Relaxed structures: Im-3m Cr(100) on I4/mmm Hf3Te2(001)

8 cells of Cr(100) on 5 of Hf3Te2(001), with [01-1] along [2-10]; the film is strained by −1.4% and −1.4% in the plane and +1.5% along its normal. The learned potential PET-MAD placed the film on the substrate, for up to three pairs of terminations. DFT then relaxed up to 6 Å on each side of the interface, with the rest of the substrate held and the rest of the film rigid, and the same atoms of each slab alone.

The strained slab of Im-3m Cr(100) alone (Cr64), relaxed in r2SCAN+rVV10:
64
Lattice="3.6801 7.3601 0 -7.3601 3.6801 0 0 0 24" pbc="T T F"
Cr -2.766 1.836 6.784
Cr -0.006 2.756 6.784
Cr -6.446 3.676 6.784
Cr -3.686 4.596 6.784
Cr -0.926 5.516 6.784
Cr 1.835 6.436 6.784
Cr -4.606 7.356 6.784
Cr -1.845 8.276 6.784
Cr -0.925 0.916 8.269
Cr -4.606 2.756 8.269
Cr -1.846 3.676 8.269
Cr 0.914 4.596 8.269
Cr -5.526 5.516 8.269
Cr -2.765 6.436 8.269
Cr -0.005 7.356 8.269
Cr -3.686 9.196 8.269
Cr -2.766 1.836 9.771
Cr -0.006 2.756 9.771
Cr -6.446 3.676 9.771
Cr -3.686 4.596 9.771
Cr -0.926 5.516 9.771
Cr 1.835 6.436 9.771
Cr -4.606 7.356 9.771
Cr -1.845 8.276 9.771
Cr -0.925 0.916 11.261
Cr -4.606 2.756 11.261
Cr -1.846 3.676 11.261
Cr 0.914 4.596 11.261
Cr -5.526 5.516 11.261
Cr -2.765 6.436 11.261
Cr -0.005 7.356 11.261
Cr -3.686 9.196 11.261
Cr -2.766 1.836 12.749
Cr -0.006 2.756 12.749
Cr -6.446 3.676 12.749
Cr -3.686 4.596 12.749
Cr -0.926 5.516 12.749
Cr 1.835 6.436 12.749
Cr -4.606 7.356 12.749
Cr -1.845 8.276 12.749
Cr -0.925 0.916 14.247
Cr -4.606 2.756 14.247
Cr -1.846 3.676 14.247
Cr 0.914 4.596 14.247
Cr -5.526 5.516 14.247
Cr -2.765 6.436 14.247
Cr -0.005 7.356 14.247
Cr -3.686 9.196 14.247
Cr -2.766 1.836 15.745
Cr -0.006 2.756 15.745
Cr -6.446 3.676 15.745
Cr -3.686 4.596 15.745
Cr -0.926 5.516 15.745
Cr 1.835 6.436 15.745
Cr -4.606 7.356 15.745
Cr -1.845 8.276 15.745
Cr -0.925 0.916 17.244
Cr -4.606 2.756 17.244
Cr -1.846 3.676 17.244
Cr 0.914 4.596 17.244
Cr -5.526 5.516 17.244
Cr -2.765 6.436 17.244
Cr -0.005 7.356 17.244
Cr -3.686 9.196 17.244
